Relaxed structures from a DFT study of the aqueous cleavage of the Nb-O bond of NbO(OH)2-ONbO(OH)2 (a cluster model of Nb2O5) by acid hydrolysis with H3O⁺; 3 further explicit waters, hydrolysis

They can include metastable forms and fragments. Learned potentials proposed many of the starting structures.

The reactants' complex (13 H, 2 Nb and 11 O atoms, charge +1, singlet), relaxed in B3LYP-D4 in a continuum of water:
26
pbc="F F F"
O -0.288 -2.841 -2.974
Nb -0.753 -1.548 -1.927
O -1.489 -0.091 -2.954
O -2.068 -2.172 -0.657
O 0.798 -0.951 -1.003
Nb 1.683 0.348 0.121
O 2.153 1.568 -1.01
O 3.378 -0.484 0.493
O 2.104 1.598 1.943
O -1.733 -0.691 1.633
O -1.418 2.272 -1.51
O -0.23 1.246 0.573
O 0.941 -1.078 1.897
H -1.578 -0.076 -3.921
H -2.405 -3.082 -0.616
H 3.469 -1.181 1.163
H 1.551 2.388 2.068
H -2.02 -1.27 0.888
H -2.475 -0.629 2.253
H 3.026 1.879 2.077
H -1.46 1.502 -2.125
H -0.865 2.93 -1.96
H -0.68 1.686 -0.222
H -0.901 0.644 0.996
H 1.301 -0.886 2.777
H -0.041 -1.08 1.997

The products' complex (13 H, 2 Nb and 11 O atoms, charge +1, singlet), relaxed in B3LYP-D4 in a continuum of water:
26
pbc="F F F"
O 2.153 -0.161 2.058
Nb 0.531 -0.746 2.215
O 0.157 -1.11 4.054
O 0.366 -2.374 1.155
O -0.676 0.578 1.581
Nb -1.371 -0.195 -1.756
O -2.264 -0.68 -3.138
O -2.608 -0.045 -0.314
O -1.008 1.69 -2.048
O 0.152 2.688 0.174
O 2.265 1.08 -0.544
O -0.952 -2.267 -1.116
O 0.752 -0.425 -1.944
H 0.813 -1.039 4.768
H 1.156 -2.912 0.975
H -2.152 0.157 0.539
H -1.014 2.116 -2.919
H -0.377 1.422 1.131
H -0.332 2.538 -0.675
H 0.016 3.615 0.423
H 2.43 0.606 0.297
H 1.654 1.807 -0.279
H -0.473 -2.356 -0.235
H -1.726 -2.853 -1.081
H 1.38 0.185 -1.386
H 1.127 -1.321 -1.936
